Relaxed structures from a DFT study of Re on S's site in free-standing monolayer 2H-MoS2

They can include metastable forms and reference structures, such as a clean host or a free molecule. Learned potentials proposed many of the starting structures, and made any amorphous part.

A slab (Mo36ReS71, charge +1, net moment 2 μB), relaxed in HSE06:
108
Lattice="18.902 0 0 -9.451 16.3696 0 0 0 19" pbc="T T F"
S -0.006 1.825 7.789
S 3.217 1.799 7.87
S 15.742 1.826 7.916
S -1.585 4.551 7.918
S 1.575 4.599 7.881
S -7.821 15.412 7.867
S -4.678 15.433 7.931
S 4.701 15.449 7.946
S 7.826 15.432 7.875
S 6.324 1.827 7.96
S 9.461 1.824 7.98
S 12.602 1.826 7.97
S 4.738 4.553 7.96
S 7.884 4.552 7.985
S 11.028 4.551 7.987
S 14.171 4.551 7.967
S -3.155 7.27 7.972
S -0.002 7.298 7.95
S 3.163 7.276 7.974
S 6.308 7.276 7.989
S 9.454 7.274 7.994
S 12.6 7.273 7.988
S -4.725 9.993 7.982
S -1.574 10.003 7.973
S 1.584 10.003 7.976
S 4.734 9.998 7.988
S 7.88 9.997 7.989
S 11.027 9.995 7.986
S -6.297 12.708 7.962
S -3.138 12.716 7.967
S 0.008 12.726 7.974
S 3.153 12.723 7.975
S 6.305 12.719 7.972
S 9.453 12.719 7.961
S -1.555 15.456 7.965
S 1.575 15.458 7.971
Mo 0.012 0.011 9.326
Mo 1.573 2.709 9.336
Mo -1.522 2.695 9.425
Mo -6.282 16.361 9.432
Mo 6.311 -0.001 9.5
Mo 9.458 0 9.522
Mo 12.605 0.001 9.512
Mo 15.748 0.012 9.458
Mo 4.722 2.724 9.488
Mo 7.881 2.729 9.526
Mo 11.036 2.729 9.529
Mo 14.196 2.73 9.503
Mo 3.14 5.437 9.496
Mo 15.76 5.437 9.505
Mo -0.01 5.45 9.463
Mo 6.301 5.452 9.529
Mo 9.455 5.456 9.54
Mo 12.607 5.453 9.532
Mo -4.721 8.176 9.532
Mo -1.574 8.179 9.515
Mo 1.577 8.177 9.515
Mo 4.728 8.177 9.535
Mo 7.88 8.183 9.542
Mo 11.029 8.183 9.541
Mo -6.299 10.909 9.529
Mo -3.147 10.907 9.524
Mo 0.004 10.908 9.523
Mo 3.156 10.909 9.529
Mo 6.308 10.914 9.535
Mo 9.455 10.916 9.53
Mo -7.874 13.65 9.489
Mo -4.72 13.634 9.501
Mo -1.57 13.638 9.518
Mo 1.581 13.64 9.522
Mo 4.732 13.643 9.513
Mo 7.886 13.66 9.494
S 3.073 1.789 10.991
S 15.829 1.811 11.014
S -1.53 4.479 11.016
S 1.507 4.464 10.993
S -0.001 7.249 11.044
S -4.732 15.466 11.022
S 4.745 15.474 11.041
S -7.889 15.552 10.99
S 7.91 15.563 10.988
S 6.286 1.815 11.053
S 9.457 1.816 11.075
S 12.628 1.818 11.063
S 4.707 4.53 11.053
S 7.874 4.541 11.082
S 11.035 4.542 11.084
S 14.196 4.535 11.065
S 3.139 7.245 11.063
S -3.136 7.251 11.065
S 6.299 7.267 11.085
S 9.455 7.273 11.091
S 12.609 7.27 11.085
S -4.72 10 11.077
S -1.571 9.994 11.07
S 1.577 9.992 11.071
S 4.729 10.002 11.081
S 7.882 10.01 11.085
S 11.029 10.009 11.083
S -6.306 12.749 11.054
S -3.151 12.733 11.063
S 0.004 12.73 11.069
S 3.16 12.735 11.07
S 6.32 12.757 11.062
S 9.455 12.759 11.052
S -1.576 15.46 11.062
S 1.585 15.461 11.068
Re 0.269 1.639 11.211

A slab (Mo36ReS71, charge +1, net moment 2 μB), relaxed in HSE06:
108
Lattice="18.902 0 0 -9.451 16.3696 0 0 0 19" pbc="T T F"
S -0.003 1.839 7.784
S 3.177 1.825 7.892
S 15.705 1.82 7.884
S -1.581 4.572 7.909
S 1.576 4.562 7.916
S -7.815 15.423 7.853
S -4.689 15.443 7.929
S 4.678 15.44 7.928
S 7.806 15.419 7.854
S 6.308 1.829 7.955
S 9.445 1.826 7.969
S 12.581 1.829 7.953
S 4.729 4.559 7.961
S 7.874 4.557 7.979
S 11.018 4.558 7.979
S 14.164 4.56 7.961
S -3.161 7.272 7.978
S -0.003 7.288 7.961
S 3.152 7.272 7.977
S 6.3 7.28 7.987
S 9.447 7.281 7.991
S 12.593 7.281 7.988
S -4.733 9.996 7.987
S -1.582 9.998 7.979
S 1.573 9.998 7.978
S 4.725 9.996 7.986
S 7.873 10.002 7.987
S 11.02 10.002 7.988
S -6.305 12.715 7.965
S -3.149 12.717 7.968
S -0.005 12.722 7.971
S 3.14 12.717 7.967
S 6.298 12.715 7.965
S 9.446 12.725 7.959
S -1.568 15.455 7.96
S 1.558 15.455 7.959
Mo -0.005 0.011 9.287
Mo 3.165 0.011 9.435
Mo 15.727 0.008 9.431
Mo 1.54 2.69 9.404
Mo 17.342 2.694 9.387
Mo 6.303 0.002 9.496
Mo 9.446 0.002 9.513
Mo 12.589 0.002 9.495
Mo 4.713 2.731 9.489
Mo 7.87 2.732 9.518
Mo 11.021 2.732 9.518
Mo 14.176 2.731 9.487
Mo -0.001 5.441 9.477
Mo 3.139 5.436 9.506
Mo 15.757 5.435 9.505
Mo 6.295 5.457 9.527
Mo 9.446 5.46 9.534
Mo 12.598 5.457 9.527
Mo -1.579 8.175 9.522
Mo 1.571 8.175 9.521
Mo 4.72 8.178 9.535
Mo 7.872 8.188 9.54
Mo 11.021 8.188 9.54
Mo 14.173 8.178 9.536
Mo -3.155 10.909 9.528
Mo -0.004 10.907 9.525
Mo 3.147 10.909 9.527
Mo 6.299 10.916 9.532
Mo 9.447 10.923 9.53
Mo 12.594 10.916 9.532
Mo -4.729 13.642 9.502
Mo -1.579 13.639 9.515
Mo 1.57 13.639 9.515
Mo 4.72 13.641 9.501
Mo -7.884 13.664 9.486
Mo 7.875 13.663 9.487
S 3.087 1.806 10.999
S 6.28 1.818 11.049
S 12.611 1.818 11.048
S 15.805 1.804 10.995
S -1.526 4.462 11.014
S 1.525 4.465 11.017
S 9.447 12.77 11.049
S -4.739 15.475 11.023
S 4.73 15.474 11.021
S -7.903 15.582 10.972
S 7.894 15.585 10.977
S 9.445 1.818 11.065
S 4.709 4.532 11.058
S 7.868 4.543 11.076
S 11.025 4.543 11.076
S 14.185 4.532 11.056
S -3.144 7.247 11.069
S -0.003 7.246 11.053
S 3.136 7.248 11.069
S 6.294 7.271 11.084
S 9.446 7.276 11.088
S 12.599 7.27 11.084
S -4.729 10.004 11.08
S -1.579 9.994 11.073
S 1.57 9.995 11.073
S 4.721 10.004 11.08
S 7.873 10.014 11.084
S 11.02 10.015 11.084
S -3.16 12.738 11.063
S -0.004 12.733 11.066
S 3.151 12.738 11.063
S -6.317 12.762 11.054
S 6.308 12.761 11.054
S -1.583 15.464 11.057
S 1.574 15.464 11.057
Re -0.063 1.543 11.216

A slab (Mo36ReS71, net moment 1 μB), relaxed in HSE06:
108
Lattice="18.902 0 0 -9.451 16.3696 0 0 0 19" pbc="T T F"
S 3.292 1.741 7.836
S 15.611 1.742 7.836
S 6.364 1.793 7.944
S 12.539 1.793 7.943
S 9.451 1.799 7.958
S 0 1.88 7.962
S -1.579 4.619 7.994
S 1.577 4.617 7.995
S 4.745 4.576 7.977
S 7.887 4.567 7.976
S 11.015 4.567 7.976
S 14.157 4.577 7.977
S -3.164 7.278 8.044
S 3.164 7.277 8.045
S 6.309 7.31 8.018
S 9.451 7.314 8.013
S 12.593 7.31 8.018
S -4.737 10.012 8.043
S 4.737 10.011 8.044
S 7.884 10.039 8.04
S 11.018 10.039 8.04
S -6.32 12.748 8.034
S -3.148 12.698 8.02
S 0 12.686 8.019
S 3.149 12.697 8.02
S 6.321 12.748 8.034
S 9.451 12.772 8.047
S -4.696 15.414 7.975
S -1.56 15.415 7.977
S 1.561 15.415 7.977
S 4.697 15.414 7.975
S -7.904 15.498 8.011
S 7.904 15.498 8.011
S 0 7.263 8.067
S -1.577 9.973 8.051
S 1.578 9.973 8.052
Mo 1.8 2.707 9.404
Mo 17.104 2.71 9.402
Mo 3.196 0.005 9.501
Mo 15.708 0.005 9.501
Mo 0 0.117 9.548
Mo 4.797 2.71 9.473
Mo 7.898 2.723 9.507
Mo 11.004 2.723 9.507
Mo 14.106 2.711 9.473
Mo 6.319 5.465 9.535
Mo 9.451 5.47 9.534
Mo 12.582 5.465 9.535
Mo -3.123 16.351 9.512
Mo 0.001 16.351 9.52
Mo 3.124 16.352 9.512
Mo 3.179 5.437 9.562
Mo 15.723 5.438 9.562
Mo -0.002 5.458 9.619
Mo -1.581 8.163 9.608
Mo 1.58 8.162 9.608
Mo 4.739 8.19 9.586
Mo 7.882 8.207 9.573
Mo 11.02 8.207 9.573
Mo 14.163 8.19 9.586
Mo -6.309 10.935 9.59
Mo -3.152 10.9 9.589
Mo 0 10.888 9.592
Mo 3.153 10.9 9.589
Mo 6.309 10.935 9.59
Mo 9.451 10.949 9.594
Mo -4.716 13.633 9.559
Mo -1.569 13.619 9.555
Mo 1.57 13.619 9.555
Mo 4.716 13.633 9.56
Mo -7.88 13.695 9.581
Mo 7.881 13.695 9.581
S 3.25 1.798 11.031
S 6.337 1.808 11.05
S 12.566 1.808 11.05
S 15.654 1.8 11.03
Re 0.002 2.581 10.961
S 9.451 1.808 11.062
S -1.586 4.475 11.144
S 1.584 4.476 11.144
S 4.775 4.506 11.065
S 7.889 4.537 11.071
S 11.013 4.537 11.071
S 14.127 4.506 11.065
S -3.178 7.246 11.132
S 3.178 7.245 11.132
S 6.319 7.266 11.113
S 9.451 7.275 11.108
S 12.582 7.267 11.113
S -4.738 10.01 11.137
S -1.581 9.991 11.145
S 1.582 9.991 11.145
S 4.738 10.01 11.137
S 7.881 10.023 11.135
S 11.021 10.023 11.135
S -3.145 12.733 11.117
S 0 12.724 11.117
S 3.146 12.733 11.117
S -6.303 12.773 11.125
S 6.304 12.773 11.125
S 9.451 12.79 11.135
S -4.702 15.468 11.072
S -1.566 15.455 11.079
S 1.567 15.455 11.079
S 4.703 15.469 11.072
S -7.876 15.585 11.091
S 7.876 15.586 11.091
S 0 7.269 11.164

A slab (Mo36ReS71, net moment 3 μB), relaxed in HSE06:
108
Lattice="18.902 0 0 -9.451 16.3696 0 0 0 19" pbc="T T F"
S -0.002 1.817 7.775
S 3.182 1.804 7.808
S 15.717 1.805 7.811
S -1.583 4.578 7.81
S 1.579 4.58 7.807
S -7.854 15.438 7.812
S 7.848 15.437 7.812
S 6.306 1.819 7.877
S 9.448 1.818 7.89
S 12.591 1.819 7.877
S 4.729 4.548 7.871
S 7.875 4.545 7.888
S 11.022 4.545 7.888
S 14.169 4.547 7.871
S -3.158 7.278 7.876
S -0.003 7.296 7.862
S 3.154 7.279 7.876
S 6.3 7.274 7.888
S 9.448 7.273 7.891
S 12.597 7.274 7.887
S -4.729 10.001 7.888
S -1.58 10.007 7.883
S 1.574 10.007 7.883
S 4.724 10.001 7.888
S 7.873 10 7.887
S 11.024 10 7.887
S -6.302 12.723 7.876
S -3.149 12.726 7.884
S -0.003 12.73 7.887
S 3.143 12.726 7.883
S 6.296 12.722 7.876
S 9.448 12.724 7.871
S -4.709 15.446 7.863
S 4.704 15.447 7.862
S -1.572 15.457 7.884
S 1.567 15.456 7.884
Mo 18.899 0 9.315
Mo 1.576 2.728 9.308
Mo 17.325 2.726 9.312
Mo 3.145 0 9.377
Mo 6.298 -0.001 9.423
Mo 12.599 -0.001 9.423
Mo 15.752 -0.001 9.378
Mo 4.713 2.724 9.407
Mo 7.871 2.726 9.435
Mo 11.026 2.726 9.435
Mo 14.184 2.723 9.408
Mo -3.145 5.447 9.407
Mo 3.141 5.447 9.406
Mo -0.002 5.451 9.376
Mo 6.296 5.453 9.431
Mo 9.449 5.454 9.438
Mo 12.602 5.453 9.431
Mo -1.579 8.182 9.422
Mo 1.573 8.182 9.422
Mo 4.722 8.18 9.434
Mo 7.873 8.183 9.437
Mo 11.024 8.183 9.437
Mo 14.175 8.18 9.433
Mo -3.153 10.911 9.434
Mo -0.003 10.91 9.434
Mo 3.148 10.911 9.434
Mo 6.299 10.913 9.434
Mo 9.449 10.914 9.43
Mo 12.597 10.913 9.433
Mo -7.882 13.65 9.408
Mo -4.729 13.639 9.423
Mo -1.578 13.639 9.434
Mo 1.573 13.639 9.434
Mo 4.723 13.638 9.422
Mo 7.876 13.649 9.408
Mo -0.003 16.368 9.436
S 3.075 1.812 10.922
S 15.821 1.81 10.923
S -1.535 4.486 10.923
S 1.531 4.485 10.921
S -7.908 15.524 10.924
S 7.902 15.522 10.923
S 6.278 1.817 10.97
S 9.448 1.817 10.983
S 12.618 1.817 10.97
S 4.707 4.536 10.962
S 7.868 4.544 10.983
S 11.029 4.544 10.983
S 14.19 4.536 10.962
S -3.144 7.256 10.969
S -0.002 7.253 10.952
S 3.138 7.256 10.969
S 6.294 7.27 10.982
S 9.449 7.273 10.985
S 12.603 7.27 10.982
S -4.729 10.001 10.981
S -1.578 9.995 10.978
S 1.572 9.995 10.979
S 4.723 10.001 10.982
S 7.875 10.007 10.982
S 11.022 10.007 10.982
S -6.314 12.746 10.969
S -3.158 12.733 10.979
S -0.003 12.729 10.982
S 3.153 12.733 10.979
S 6.308 12.745 10.969
S 9.448 12.748 10.962
S -4.746 15.468 10.953
S -1.583 15.461 10.98
S 1.578 15.46 10.979
S 4.74 15.468 10.953
Re 0.007 1.828 11.225

A slab (Mo36ReS71, charge -1, net moment 4 μB), relaxed in HSE06:
108
Lattice="18.902 0 0 -9.451 16.3696 0 0 0 19" pbc="T T F"
S 0 1.819 7.783
S 3.197 1.8 7.805
S 15.709 1.806 7.812
S -1.583 4.588 7.813
S 1.572 4.583 7.814
S -7.835 15.432 7.806
S 7.84 15.443 7.814
S 6.317 1.814 7.875
S 9.45 1.819 7.891
S 12.587 1.82 7.875
S 4.73 4.547 7.877
S 7.875 4.549 7.893
S 11.018 4.55 7.891
S 14.164 4.554 7.87
S -3.159 7.285 7.875
S -0.001 7.302 7.861
S 3.155 7.279 7.882
S 6.301 7.279 7.896
S 9.447 7.279 7.9
S 12.595 7.283 7.892
S -4.727 10.005 7.893
S -1.575 10.012 7.886
S 1.578 10.01 7.887
S 4.727 10.004 7.897
S 7.874 10.005 7.898
S 11.024 10.006 7.897
S -6.29 12.722 7.879
S -3.142 12.726 7.887
S 0.003 12.73 7.89
S 3.146 12.727 7.888
S 6.299 12.727 7.885
S 9.453 12.731 7.882
S -4.697 15.444 7.864
S 4.701 15.447 7.864
S -1.565 15.455 7.886
S 1.568 15.455 7.886
Mo 1.601 2.722 9.306
Mo 17.307 2.735 9.303
Mo -9.436 16.351 9.305
Mo 3.155 0 9.381
Mo 6.308 -0.001 9.424
Mo 9.451 -0.001 9.436
Mo 12.598 0 9.422
Mo 15.741 0.007 9.381
Mo 4.728 2.712 9.403
Mo 7.874 2.726 9.436
Mo 11.025 2.729 9.435
Mo 14.178 2.724 9.401
Mo 3.138 5.445 9.411
Mo -3.146 5.454 9.402
Mo -0.009 5.462 9.379
Mo 6.295 5.455 9.435
Mo 9.447 5.458 9.442
Mo 12.598 5.459 9.429
Mo -4.726 8.185 9.436
Mo -1.576 8.186 9.421
Mo 1.572 8.186 9.424
Mo 4.723 8.182 9.44
Mo 7.873 8.188 9.447
Mo 11.024 8.189 9.444
Mo -6.3 10.917 9.44
Mo -3.149 10.914 9.437
Mo 0.002 10.912 9.436
Mo 3.149 10.914 9.44
Mo 6.302 10.918 9.442
Mo 9.45 10.922 9.439
Mo -4.72 13.636 9.425
Mo -1.571 13.638 9.436
Mo 1.576 13.639 9.437
Mo 4.722 13.643 9.427
Mo -7.862 13.651 9.407
Mo 7.877 13.659 9.415
S 3.079 1.805 10.933
S 15.816 1.822 10.92
S -1.545 4.487 10.916
S 1.525 4.483 10.918
S -7.899 15.536 10.933
S 7.905 15.54 10.922
S 6.286 1.814 10.972
S 9.452 1.818 10.983
S 12.617 1.82 10.969
S 4.706 4.526 10.959
S 7.867 4.545 10.984
S 11.03 4.547 10.983
S 14.191 4.538 10.955
S -3.142 7.26 10.968
S -0.002 7.258 10.953
S 3.136 7.256 10.971
S 6.293 7.27 10.988
S 9.449 7.276 10.992
S 12.604 7.273 10.984
S -4.723 10.003 10.985
S -1.574 9.997 10.979
S 1.574 9.997 10.981
S 4.724 10.003 10.987
S 7.877 10.013 10.99
S 11.024 10.013 10.988
S -6.304 12.749 10.975
S -3.151 12.734 10.982
S 0.002 12.73 10.984
S 3.154 12.736 10.983
S 6.308 12.755 10.974
S 9.458 12.762 10.963
S -4.734 15.466 10.954
S -1.577 15.461 10.981
S 1.58 15.463 10.98
S 4.738 15.471 10.955
Re 0.051 1.778 11.217

A slab (Mo36ReS71, charge +2, net moment 1 μB), relaxed in rev-vdW-DF2:
108
Lattice="19.0201 0 0 -9.5101 16.4719 0 0 0 19" pbc="T T F"
S 0 1.83 7.805
S 3.254 1.8 7.878
S 1.573 4.665 7.864
S -7.858 15.5 7.879
S 7.841 15.522 7.864
S 9.519 1.841 8.025
S 12.689 1.845 8.016
S 6.357 1.851 8.003
S 15.869 1.856 7.973
S -1.598 4.546 7.972
S 4.78 4.579 7.971
S 7.942 4.577 8.017
S 11.104 4.577 8.029
S 14.265 4.575 8.018
S -3.179 7.305 8.015
S 3.18 7.338 7.981
S 6.352 7.322 8.005
S 9.521 7.314 8.022
S 12.683 7.312 8.028
S -0.018 7.35 7.978
S -4.76 10.052 8.024
S -1.599 10.071 8.01
S 1.579 10.076 7.997
S 4.757 10.065 7.999
S 7.93 10.054 8.004
S 11.101 10.05 8.017
S -6.35 12.787 8.003
S -3.174 12.803 8.012
S -0.009 12.817 8.01
S 3.158 12.811 7.997
S 6.33 12.794 7.981
S 9.519 12.788 7.971
S -4.718 15.535 7.977
S -1.58 15.564 8.013
S 1.574 15.566 8.011
S 4.72 15.558 7.979
Mo 1.621 2.767 9.32
Mo 9.508 16.429 9.32
Mo 15.849 0.017 9.507
Mo -1.482 2.686 9.521
Mo 4.729 2.754 9.536
Mo -0.016 5.482 9.507
Mo 3.167 5.476 9.514
Mo 7.936 13.736 9.514
Mo 11.074 13.745 9.536
Mo -6.334 16.468 9.495
Mo 6.332 0.011 9.568
Mo 9.508 0.008 9.588
Mo 12.68 0.007 9.572
Mo 11.107 2.75 9.596
Mo 14.297 2.746 9.577
Mo 7.926 2.753 9.59
Mo -3.155 5.463 9.577
Mo 6.342 5.49 9.572
Mo 9.516 5.49 9.596
Mo 12.689 5.485 9.599
Mo -1.591 8.233 9.571
Mo 1.582 8.233 9.552
Mo 4.757 8.233 9.567
Mo 7.93 8.233 9.582
Mo 11.098 8.231 9.596
Mo 14.267 8.223 9.596
Mo -3.178 10.979 9.587
Mo -0.006 10.982 9.575
Mo 3.17 10.981 9.567
Mo 6.344 10.98 9.566
Mo 9.511 10.98 9.571
Mo 12.674 10.976 9.589
Mo -4.768 13.728 9.567
Mo -1.594 13.732 9.581
Mo 1.581 13.731 9.575
Mo 4.756 13.73 9.552
S 1.534 4.498 11.024
S 7.966 15.638 11.024
S 3.05 1.793 11.125
S 6.305 1.846 11.13
S 15.947 1.815 11.105
S -1.524 4.5 11.104
S 4.731 4.577 11.111
S 0.002 7.296 11.107
S 3.16 7.291 11.11
S 6.335 7.32 11.143
S -1.585 10.06 11.147
S 1.586 10.057 11.133
S 4.755 10.066 11.136
S 7.924 10.071 11.143
S -6.372 12.833 11.13
S -3.185 12.818 11.147
S -0.004 12.813 11.145
S 3.178 12.815 11.133
S 6.361 12.835 11.11
S 9.496 12.831 11.111
S -4.774 15.568 11.112
S -1.598 15.566 11.147
S 1.59 15.56 11.148
S 4.778 15.567 11.108
S -7.954 15.68 11.126
Re 0.612 1.478 11.195
S 9.513 1.834 11.161
S 12.71 1.828 11.151
S 7.919 4.581 11.158
S 11.102 4.574 11.17
S 14.289 4.562 11.158
S -3.154 7.296 11.15
S 9.509 7.322 11.164
S 12.685 7.315 11.169
S -4.758 10.062 11.16
S 11.087 10.068 11.157

A slab (Mo36ReS71, charge +1, net moment 2 μB), relaxed in r2SCAN+rVV10:
108
Lattice="19.0338 0 0 -9.5169 16.4837 0 0 0 19" pbc="T T F"
S -0.021 1.82 7.797
S 3.243 1.79 7.867
S 15.841 1.825 7.93
S -1.608 4.607 7.904
S 1.583 4.662 7.865
S -0.008 7.376 7.942
S -7.91 15.529 7.899
S -4.718 15.537 7.944
S 7.906 15.55 7.924
S 6.364 1.838 7.977
S 9.523 1.837 8.002
S 12.687 1.837 7.994
S 4.766 4.583 7.968
S 7.933 4.582 8.002
S 11.096 4.579 8.003
S 14.259 4.58 7.976
S -3.189 7.334 7.969
S 3.187 7.341 7.977
S 6.348 7.327 8.003
S 9.512 7.323 8.008
S 12.678 7.324 7.995
S -4.765 10.069 7.986
S -1.589 10.087 7.976
S 1.595 10.088 7.984
S 4.766 10.076 8.004
S 7.927 10.067 8.005
S 11.095 10.064 7.996
S -6.345 12.8 7.97
S -3.162 12.811 7.976
S 0.008 12.826 7.989
S 3.177 12.822 7.997
S 6.347 12.815 7.996
S 9.509 12.805 7.977
S -1.569 15.569 7.984
S 1.589 15.572 7.996
S 4.745 15.561 7.979
Mo 1.578 2.744 9.3
Mo 0.016 0.028 9.411
Mo -1.544 2.742 9.424
Mo 6.346 -0.001 9.524
Mo 12.696 0.005 9.548
Mo 15.871 0.008 9.501
Mo 4.74 2.737 9.503
Mo 14.295 2.75 9.528
Mo -0.02 5.511 9.454
Mo 3.155 5.485 9.501
Mo 15.862 5.489 9.51
Mo -1.593 8.248 9.52
Mo 1.585 8.245 9.524
Mo 14.272 8.239 9.542
Mo -3.175 10.988 9.538
Mo 0 10.991 9.54
Mo 12.686 10.986 9.543
Mo -4.757 13.727 9.52
Mo -1.585 13.737 9.54
Mo 4.765 13.741 9.549
Mo 11.099 13.738 9.51
Mo 7.942 13.752 9.528
Mo -6.34 16.459 9.454
Mo 9.52 0.003 9.553
Mo 7.928 2.748 9.554
Mo 11.109 2.75 9.56
Mo 6.335 5.489 9.55
Mo 9.514 5.494 9.564
Mo 12.689 5.493 9.551
Mo 4.757 8.239 9.555
Mo 7.928 8.239 9.565
Mo 11.1 8.239 9.559
Mo 3.176 10.991 9.554
Mo 6.349 10.993 9.562
Mo 9.515 10.989 9.553
Mo 1.591 13.74 9.552
S 3.057 1.792 10.999
S 15.955 1.833 11.047
S -1.547 4.534 11.026
S 1.497 4.502 10.993
S -7.95 15.625 11.025
S 7.976 15.65 11.044
S 6.312 1.828 11.083
S 9.516 1.832 11.113
S 12.718 1.837 11.102
S 4.723 4.559 11.073
S 7.918 4.575 11.114
S 11.108 4.579 11.117
S 14.295 4.575 11.088
S -3.164 7.312 11.08
S -0.009 7.312 11.053
S 3.152 7.3 11.083
S 6.334 7.317 11.115
S 9.516 7.325 11.121
S 12.694 7.324 11.109
S -4.758 10.072 11.098
S -1.589 10.068 11.09
S 1.582 10.065 11.096
S 4.757 10.072 11.114
S 7.933 10.077 11.118
S 11.104 10.078 11.109
S -6.353 12.833 11.081
S -3.178 12.821 11.09
S -0.002 12.82 11.1
S 3.179 12.826 11.109
S 6.363 12.844 11.103
S 9.523 12.84 11.088
S -4.775 15.568 11.053
S -1.595 15.57 11.096
S 1.593 15.572 11.108
S 4.783 15.584 11.088
Re 0.262 1.929 11.203

A slab (Mo36ReS71, charge +1, net moment 2 μB), relaxed in rev-vdW-DF2:
108
Lattice="19.0201 0 0 -9.5101 16.4719 0 0 0 19" pbc="T T F"
S 0.005 1.833 7.808
S 15.777 1.809 7.883
S -1.575 4.661 7.855
S -7.843 15.522 7.855
S 7.87 15.507 7.884
S 3.162 1.849 7.951
S 6.333 1.843 7.995
S 9.499 1.839 8.002
S 12.656 1.842 7.98
S 1.597 4.558 7.951
S 4.754 4.574 7.997
S 7.915 4.576 8.009
S 11.077 4.577 7.994
S 14.244 4.579 7.953
S -3.179 7.343 7.954
S 3.178 7.308 7.993
S 6.336 7.311 8.008
S 9.498 7.314 8
S 12.668 7.322 7.979
S 0.017 7.353 7.95
S -4.754 10.066 7.972
S -1.577 10.079 7.97
S 1.598 10.072 7.985
S 4.758 10.053 8
S 7.918 10.051 7.993
S 11.09 10.056 7.979
S -6.323 12.793 7.954
S -3.155 12.812 7.971
S 0.01 12.818 7.985
S 3.173 12.805 7.989
S 6.34 12.787 7.98
S 9.503 12.793 7.953
S 4.725 15.54 7.965
S -4.716 15.555 7.951
S -1.573 15.565 7.987
S 1.58 15.563 7.99
Mo 17.414 2.773 9.342
Mo -9.494 16.442 9.341
Mo 3.183 0.004 9.487
Mo 6.343 0.003 9.549
Mo 12.681 0.009 9.548
Mo 15.852 0.003 9.485
Mo 1.502 2.697 9.494
Mo 14.271 2.749 9.519
Mo -3.164 5.493 9.493
Mo 0.009 5.497 9.487
Mo 12.678 5.492 9.546
Mo -4.756 8.236 9.539
Mo -1.582 8.239 9.525
Mo 1.589 8.236 9.546
Mo -6.34 10.98 9.539
Mo -3.167 10.982 9.54
Mo 0.006 10.984 9.549
Mo 9.51 10.98 9.545
Mo -7.919 13.73 9.492
Mo -4.75 13.727 9.526
Mo -1.58 13.73 9.55
Mo 4.764 13.724 9.547
Mo 7.932 13.734 9.52
Mo 9.512 0.005 9.564
Mo 4.727 2.743 9.554
Mo 7.913 2.747 9.575
Mo 11.091 2.751 9.566
Mo 3.154 5.467 9.553
Mo 6.33 5.485 9.579
Mo 9.504 5.49 9.574
Mo 4.751 8.225 9.572
Mo 7.921 8.231 9.573
Mo 11.091 8.234 9.557
Mo 3.176 10.98 9.562
Mo 6.343 10.976 9.564
Mo 1.593 13.731 9.557
S -1.546 4.538 11.014
S -7.936 15.608 11.012
S 3.078 1.808 11.082
S 6.311 1.825 11.128
S 9.507 1.832 11.138
S 12.703 1.842 11.114
S 15.949 1.825 11.068
S 1.52 4.507 11.081
S 4.728 4.56 11.135
S 7.918 4.573 11.147
S 11.103 4.581 11.132
S 14.288 4.581 11.085
S -3.16 7.304 11.088
S -0.003 7.306 11.087
S 3.151 7.299 11.126
S 6.334 7.317 11.146
S 9.513 7.323 11.138
S 12.687 7.321 11.116
S -4.753 10.067 11.108
S -1.585 10.06 11.107
S 1.584 10.062 11.122
S 4.755 10.063 11.135
S 7.933 10.071 11.131
S 11.098 10.073 11.116
S -6.349 12.828 11.088
S -3.174 12.813 11.107
S 0.003 12.812 11.12
S 3.181 12.817 11.125
S 6.362 12.827 11.113
S 9.527 12.83 11.085
S -4.768 15.56 11.089
S -1.588 15.557 11.124
S 1.595 15.563 11.126
S 4.777 15.57 11.09
S 7.97 15.653 11.069
Re -0.466 1.558 11.192
